Relaxed structures from a DFT study of a free-standing (001) film of 8 cation layers cut from tetragonal (P42/nmc) ZrO2; indexed on a 3.6 × 3.6 × 5.2 Å cell, with 2 H2O taken up on each face per 26 Å² cell

They can include metastable forms, forms that only their symmetry keeps from distorting, and reference structures, such as a clean host or a free molecule. Many lattices were held, and may come from another functional. Learned potentials proposed many of the starting structures, and made any amorphous part.

A film (8 H, 36 O and 16 Zr atoms), relaxed in r2SCAN+rVV10:
60
Lattice="5.0837 0 0 0 5.0837 0 0 0 36.7" pbc="T T F"
H 3.757 1.03 6.985
H 1.194 1.108 7.178
H 0.092 4.589 7.711
O 4.149 0.714 7.802
H 2.667 2.563 7.882
O 1.591 1.395 8.005
O 0.797 3.962 8.009
O 3.376 3.234 8.056
Zr 2.474 4.806 9.145
Zr 5.013 2.337 9.154
O 3.586 1.159 10.224
O 1.403 3.405 10.329
O 1.097 0.925 10.517
O 3.897 3.655 10.543
Zr 2.526 2.252 11.705
Zr 0.01 4.793 11.716
O 3.889 0.938 12.779
O 1.182 3.585 12.857
O 1.37 1.071 13.186
O 3.7 3.442 13.178
Zr 5.07 2.256 14.269
Zr 2.532 4.781 14.283
O 3.714 1.07 15.275
O 1.307 3.478 15.398
O 1.191 0.953 15.829
O 3.84 3.554 15.781
Zr 2.574 2.216 16.821
Zr 0.048 4.721 16.913
O 3.609 0.706 17.743
O 1.314 3.48 18.003
O 3.839 3.317 18.392
O 1.166 0.942 18.552
Zr 2.637 4.721 19.351
Zr 0.122 2.347 19.638
O 3.873 0.926 20.303
O 1.178 3.877 20.647
O 3.714 3.553 21.02
O 1.074 1.438 21.372
Zr 4.825 5.036 21.987
Zr 2.286 2.759 22.345
O 3.578 1.25 22.913
O 1.219 4.303 23.317
O 3.779 3.901 23.672
O 1.431 1.906 24.156
Zr 2.693 0.342 24.65
Zr 0.122 3.162 25.043
O 3.981 1.604 25.563
O 1.182 4.741 25.973
O 3.694 4.288 26.34
O 0.873 2.425 26.948
Zr 4.875 0.717 27.345
Zr 2.274 3.682 27.74
O 3.368 1.895 28.289
O 1.391 0.224 28.524
H 2.621 1.246 28.466
O 3.98 4.445 28.921
H 0.264 3.35 29.563
H 1.04 1.976 29.704
O 1.152 2.94 29.693
H 3.716 4.92 29.715

A film (8 H, 36 O and 16 Zr atoms), relaxed in r2SCAN+rVV10:
60
Lattice="5.0837 0 0 0 5.0837 0 0 0 35.9" pbc="T T F"
H 4.164 0.978 7.018
H 0.976 4.166 7.017
H 1.647 1.65 7.22
H 3.497 3.5 7.216
O 3.586 1.558 7.526
O 1.556 3.588 7.526
O 1.086 1.089 7.791
O 4.056 4.058 7.793
Zr 2.567 0.028 8.915
Zr 0.025 2.569 8.915
O 3.953 1.184 10.01
O 1.18 3.957 10.01
O 1.366 1.368 10.368
O 3.766 3.77 10.369
Zr 0.024 0.027 11.469
Zr 2.566 2.569 11.502
O 3.794 1.334 12.567
O 1.33 3.798 12.567
O 1.227 1.231 12.99
O 3.897 3.901 12.99
Zr 2.556 0.018 14.064
Zr 0.014 2.56 14.065
O 3.838 1.278 15.128
O 1.273 3.844 15.128
O 1.293 1.297 15.592
O 3.816 3.821 15.592
Zr 0.012 0.017 16.645
Zr 2.554 2.559 16.662
O 3.824 1.288 17.711
O 1.277 3.823 17.711
O 1.277 1.281 18.189
O 3.823 3.83 18.189
Zr 2.55 0.013 19.239
Zr 0.008 2.555 19.255
O 3.811 1.276 20.309
O 1.288 3.835 20.308
O 1.267 1.297 20.772
O 3.833 3.815 20.772
Zr 0.007 0.015 21.836
Zr 2.549 2.556 21.836
O 3.885 1.35 22.911
O 1.215 3.764 22.911
O 1.318 1.248 23.334
O 3.782 3.867 23.333
Zr 2.551 0.016 24.397
Zr 0.009 2.558 24.432
O 3.75 1.218 25.532
O 1.35 3.901 25.532
O 1.163 1.404 25.89
O 3.937 3.715 25.89
Zr 0.008 0.018 26.985
Zr 2.55 2.56 26.985
O 4.037 1.505 28.108
O 1.065 3.617 28.108
O 1.537 1.033 28.375
O 3.565 4.088 28.374
H 3.478 0.946 28.683
H 1.624 4.177 28.683
H 0.957 1.612 28.882
H 4.143 3.509 28.883

A film (8 H, 36 O and 16 Zr atoms), relaxed in r2SCAN+rVV10:
60
Lattice="5.0837 0 0 0 5.0837 0 0 0 37.3" pbc="T T F"
H 0.973 4.574 7.021
O 1.132 0.44 7.121
H 3.738 2.44 7.121
H 0.253 0.881 7.261
O 4.024 1.903 7.867
O 1.431 2.789 8.213
H 2.18 3.447 8.332
O 3.418 4.438 8.575
Zr 2.358 0.993 9.059
Zr 4.815 3.283 9.467
O 0.924 4.918 9.882
O 3.704 1.722 10.463
O 1.197 2.182 10.811
O 3.996 4.127 11.258
Zr 0.144 0.627 11.759
Zr 2.683 2.865 12.149
O 1.447 4.445 12.638
O 3.778 1.334 13.136
O 1.211 1.753 13.468
O 3.561 3.756 13.904
Zr 2.295 0.206 14.449
Zr 4.823 2.472 14.819
O 1.04 3.977 15.377
O 3.746 0.975 15.809
O 1.225 1.305 16.112
O 3.839 3.462 16.523
Zr 0.153 4.864 17.131
Zr 2.664 2.128 17.461
O 1.041 3.286 18.083
O 3.94 0.768 18.468
O 1.402 0.816 18.747
O 3.489 3.184 19.206
Zr 0.155 2.172 19.782
Zr 2.685 4.84 20.081
O 0.904 3.834 20.68
O 3.954 1.134 21.114
O 1.412 1.144 21.375
O 3.431 3.837 21.853
Zr 0.145 4.868 22.419
Zr 2.684 2.156 22.725
O 0.877 3.173 23.296
O 3.945 0.799 23.753
O 1.406 0.785 24.011
O 3.408 3.178 24.516
Zr 0.14 2.164 25.051
Zr 2.653 4.848 25.373
O 0.841 3.87 25.932
O 3.918 1.127 26.354
O 1.392 1.193 26.653
O 3.365 3.868 27.245
Zr 0.096 4.934 27.695
Zr 2.677 2.122 28.043
O 0.763 3.154 28.639
H 0.128 2.406 28.791
O 4.179 1.149 28.912
O 1.608 0.534 29.207
H 2.528 4.299 29.794
H 1.071 0.857 29.939
O 2.959 3.418 29.989
H 3.861 3.589 30.279

A film (8 H, 36 O and 16 Zr atoms), relaxed in r2SCAN+rVV10:
60
Lattice="5.0837 0 0 0 5.0837 0 0 0 37.3" pbc="T T F"
H 4.021 5.019 7.018
H 1.292 2.08 7.117
O 3.868 4.065 7.092
H 4.748 3.632 7.236
O 1.009 2.611 7.869
O 3.609 1.707 8.197
H 2.858 1.052 8.339
O 1.636 0.082 8.623
Zr 2.68 3.499 9.057
Zr 0.21 1.23 9.468
O 4.141 4.647 9.839
O 1.317 2.806 10.469
O 3.806 2.322 10.788
O 0.964 0.433 11.318
Zr 4.874 3.874 11.745
Zr 2.337 1.662 12.157
O 3.508 0.023 12.562
O 1.242 3.214 13.146
O 3.829 2.742 13.447
O 1.558 0.836 13.999
Zr 2.746 4.299 14.425
Zr 0.208 2.078 14.838
O 4.101 0.455 15.258
O 1.294 3.632 15.827
O 3.792 3.163 16.118
O 0.988 1.252 16.676
Zr 4.877 4.718 17.103
Zr 2.335 2.497 17.516
O 3.53 0.879 17.943
O 1.25 4.052 18.504
O 3.836 3.584 18.795
O 1.556 1.673 19.356
Zr 2.751 0.056 19.783
Zr 0.209 2.918 20.196
O 4.098 1.3 20.624
O 1.293 4.473 21.181
O 3.791 4.004 21.473
O 0.984 2.098 22.042
Zr 4.877 0.475 22.462
Zr 2.339 3.337 22.875
O 3.526 1.716 23.301
O 1.256 4.894 23.853
O 3.843 4.422 24.153
O 1.576 2.529 24.738
Zr 2.747 0.89 25.142
Zr 0.21 3.761 25.555
O 4.121 2.119 25.981
O 1.278 0.23 26.512
O 3.767 4.829 26.831
O 0.942 2.988 27.461
Zr 4.874 1.321 27.832
Zr 2.404 4.136 28.243
O 3.447 2.469 28.676
H 2.226 1.498 28.961
O 1.475 0.843 29.104
O 4.075 5.023 29.431
H 0.336 4.002 30.064
H 3.792 0.469 30.184
O 1.217 3.569 30.207
H 1.064 2.616 30.282
